Relaxed crystal structures

PrMoO4 (C2/c), relaxed in r2SCAN:
{"group": "C2/c", "cell": {"a": 7.175, "b": 11.469, "c": 5.145, "beta": 130.24}, "sites": [["Pr", "4e", 0, 0.132, 0.25], ["Mo", "4e", 0, 0.5984, 0.25], ["O", "8f", 0.1369, 0.2976, 0.6413], ["O", "8f", 0.2352, 0.4655, 0.1876]]}

PrPa2O6 (Immm), relaxed in r2SCAN:
{"group": "Immm", "cell": {"a": 3.911, "b": 5.52, "c": 11.516}, "sites": [["Pr", "2a", 0, 0, 0], ["Pa", "4i", 0, 0, 0.3338], ["O", "4h", 0, 0.2328, 0.5], ["O", "8l", 0, 0.2587, 0.174]]}
